Relaxed structures: TaNbCu2Al2

One point defect at a time was put into TaNbCu2Al2: Cu-on-Al antisite (next to 2 Al, 4 Cu, 3 Nb and 3 Ta); Al-on-Cu antisite (site 2 of 3). The perfect cell has 36 atoms. Its lattice was held, and the atoms relaxed.

TaNbCu2Al2 (Amm2), relaxed in r2SCAN+D3(BJ)+SOC:
{"group": "Amm2", "cell": {"a": 7.993, "b": 5.017, "c": 8.496}, "sites": [["Al", "4c", 0.2371, 0, 0.6583], ["Al", "4e", 0.5, 0.242, 0.2571], ["Cu", "2a", 0, 0, 0.834], ["Cu", "2b", 0.5, 0, 0.5022], ["Cu", "4d", 0, 0.2393, 0.0742], ["Nb", "4c", 0.1837, 0, 0.3265], ["Ta", "4c", 0.3111, 0, 0.9992]]}

A neutral Cu-on-Al antisite (next to 2 Al, 4 Cu, 3 Nb and 3 Ta) in TaNbCu2Al2 (Amm2), 36-atom cell, relaxed in r2SCAN:
36
Lattice="8.0403 0 0 0 0 8.5413 0 -7.5704 -4.2707" pbc="T T T"
Nb 1.46 -5.061 -2.777
Nb 6.558 -5.048 -2.788
Al 3.964 -6.282 -2.176
Al 1.904 -2.523 -1.353
Al 6.132 -2.524 -1.349
Cu 0.032 -6.28 -0.651
Cu 0 -3.849 -0.641
Cu 0 -1.205 -0.629
Ta 2.489 -5.04 0.011
Ta 5.554 -5.044 0.01
Cu 4.015 -2.517 -0.014
Ta 5.542 0 0.023
Cu 0 -5.057 1.41
Cu 0.03 0 1.443
Nb 1.46 -2.509 1.494
Nb 6.558 -2.522 1.483
Al 4.018 -6.346 2.078
Al 4.018 -3.736 2.078
Al 3.964 -1.288 2.094
Al 1.904 -5.047 2.918
Al 6.132 -5.046 2.922
Cu 2 0 2.879
Al 6.125 0 2.911
Cu 0 -6.365 3.642
Cu 0 -3.721 3.629
Cu 0.032 -1.29 3.62
Cu 4.015 -5.054 4.257
Ta 2.489 -2.53 4.282
Ta 5.554 -2.527 4.28
Cu 4.033 0 4.272
Cu 0 -2.513 5.681
Nb 1.484 0 5.698
Nb 6.568 0 5.753
Al 4.018 -3.835 6.348
Al 4.018 -1.224 6.348
Ta 2.478 0 8.529

A neutral Cu-on-Al antisite (next to 2 Al, 4 Cu, 3 Nb and 3 Ta) in TaNbCu2Al2 (Amm2), 36-atom cell, relaxed in PBEsol:
36
Lattice="7.9979 0 0 0 0 8.5057 0 -7.544 -4.2529" pbc="T T T"
Nb 1.443 -5.045 -2.763
Nb 6.532 -5.03 -2.774
Al 3.942 -6.26 -2.171
Al 1.89 -2.515 -1.343
Al 6.103 -2.516 -1.34
Cu 0.033 -6.257 -0.647
Cu 0 -3.839 -0.638
Cu -0.001 -1.199 -0.624
Ta 2.472 -5.027 0.008
Ta 5.528 -5.025 0.007
Cu 3.994 -2.508 -0.015
Ta 5.517 0 0.021
Cu 0 -5.041 1.404
Cu 0.031 0 1.437
Nb 1.443 -2.499 1.49
Nb 6.532 -2.514 1.479
Al 3.998 -6.324 2.067
Al 3.997 -3.723 2.066
Al 3.942 -1.284 2.082
Al 1.89 -5.029 2.91
Al 6.103 -5.028 2.913
Cu 1.987 0 2.87
Al 6.096 0 2.901
Cu -0.001 -6.345 3.629
Cu 0 -3.705 3.615
Cu 0.033 -1.287 3.606
Cu 3.994 -5.036 4.238
Ta 2.472 -2.517 4.261
Ta 5.528 -2.519 4.26
Cu 4.012 0 4.253
Cu 0 -2.503 5.657
Nb 1.469 0 5.673
Nb 6.543 0 5.732
Al 3.997 -3.821 6.318
Al 3.998 -1.22 6.32
Ta 2.459 0 8.493

A neutral Cu-on-Al antisite (next to 2 Al, 4 Cu, 3 Nb and 3 Ta) in TaNbCu2Al2 (Amm2), 36-atom cell, relaxed in r2SCAN+D3(BJ)+SOC:
36
Lattice="7.9928 0 0 0 0 8.496 0 -7.5261 -4.248" pbc="T T T"
Nb 1.451 -5.034 -2.762
Nb 6.519 -5.017 -2.775
Al 3.942 -6.245 -2.164
Al 1.894 -2.508 -1.346
Al 6.094 -2.509 -1.343
Cu 0.03 -6.243 -0.648
Cu 0 -3.825 -0.638
Cu 0 -1.199 -0.626
Ta 2.474 -5.01 0.013
Ta 5.522 -5.014 0.01
Cu 3.991 -2.502 -0.013
Ta 5.51 0 0.025
Cu 0 -5.027 1.404
Cu 0.028 0 1.436
Nb 1.451 -2.492 1.486
Nb 6.519 -2.509 1.473
Al 3.994 -6.309 2.068
Al 3.994 -3.714 2.068
Al 3.942 -1.281 2.084
Al 1.894 -5.018 2.902
Al 6.094 -5.017 2.905
Cu 1.988 0 2.863
Al 6.088 0 2.894
Cu 0 -6.327 3.622
Cu 0 -3.701 3.61
Cu 0.03 -1.283 3.6
Cu 3.991 -5.024 4.235
Cu 4.01 0 4.249
Ta 2.474 -2.516 4.261
Ta 5.522 -2.512 4.258
Cu 0 -2.499 5.652
Nb 1.476 0 5.663
Nb 6.531 0 5.723
Al 3.994 -3.812 6.316
Al 3.994 -1.217 6.316
Ta 2.462 0 8.484

A neutral Al-on-Cu antisite (site 2 of 3) in TaNbCu2Al2 (Amm2), 36-atom cell, relaxed in r2SCAN:
{"group": "Amm2", "cell": {"a": 8.04, "b": 15.141, "c": 8.541}, "sites": [["Al", "2b", 0.5, 0, 0.5042], ["Al", "4c", 0.2315, 0, 0.3348], ["Al", "4e", 0.5, 0.082, 0.7565], ["Al", "4e", 0.5, 0.0861, 0.2362], ["Al", "4e", 0.5, 0.2472, 0.2443], ["Al", "8f", 0.2355, 0.1678, 0.8424], ["Cu", "2a", 0, 0, 0.1619], ["Cu", "4d", 0, 0.0798, 0.9238], ["Cu", "4d", 0, 0.0872, 0.4253], ["Cu", "4d", 0, 0.1664, 0.6653], ["Cu", "4d", 0, 0.2459, 0.4258], ["Cu", "4e", 0.5, 0.1695, 0.9983], ["Nb", "4c", 0.1861, 0, 0.6715], ["Nb", "8f", 0.183, 0.1669, 0.1733], ["Ta", "4c", 0.3097, 0, 0.9997], ["Ta", "8f", 0.3127, 0.1654, 0.5017]]}

A neutral Al-on-Cu antisite (site 2 of 3) in TaNbCu2Al2 (Amm2), 36-atom cell, relaxed in PBEsol:
{"group": "Amm2", "cell": {"a": 7.998, "b": 15.088, "c": 8.506}, "sites": [["Al", "2b", 0.5, 0, 0.5041], ["Al", "4c", 0.2312, 0, 0.3349], ["Al", "4e", 0.5, 0.082, 0.7565], ["Al", "4e", 0.5, 0.0861, 0.2356], ["Al", "4e", 0.5, 0.2471, 0.244], ["Al", "8f", 0.2353, 0.1678, 0.8428], ["Cu", "2a", 0, 0, 0.1617], ["Cu", "4d", 0, 0.0797, 0.9238], ["Cu", "4d", 0, 0.0873, 0.4256], ["Cu", "4d", 0, 0.1664, 0.6654], ["Cu", "4d", 0, 0.2457, 0.4259], ["Cu", "4e", 0.5, 0.1696, 0.9981], ["Nb", "4c", 0.1851, 0, 0.6717], ["Nb", "8f", 0.1822, 0.167, 0.1734], ["Ta", "4c", 0.3088, 0, 0.9995], ["Ta", "8f", 0.3119, 0.1655, 0.5016]]}

A neutral Al-on-Cu antisite (site 2 of 3) in TaNbCu2Al2 (Amm2), 36-atom cell, relaxed in r2SCAN+D3(BJ)+SOC:
{"group": "Amm2", "cell": {"a": 7.993, "b": 15.052, "c": 8.496}, "sites": [["Al", "2b", 0.5, 0, 0.5043], ["Al", "4c", 0.2318, 0, 0.3347], ["Al", "4e", 0.5, 0.082, 0.7564], ["Al", "4e", 0.5, 0.0861, 0.2365], ["Al", "4e", 0.5, 0.2471, 0.2444], ["Al", "8f", 0.2356, 0.1678, 0.8423], ["Cu", "2a", 0, 0, 0.1621], ["Cu", "4d", 0, 0.0798, 0.9238], ["Cu", "4d", 0, 0.0871, 0.4252], ["Cu", "4d", 0, 0.1663, 0.6653], ["Cu", "4d", 0, 0.2459, 0.4257], ["Cu", "4e", 0.5, 0.1694, 0.9984], ["Nb", "4c", 0.1859, 0, 0.6713], ["Nb", "8f", 0.183, 0.1669, 0.173], ["Ta", "4c", 0.3097, 0, 0], ["Ta", "8f", 0.3126, 0.1654, 0.5019]]}
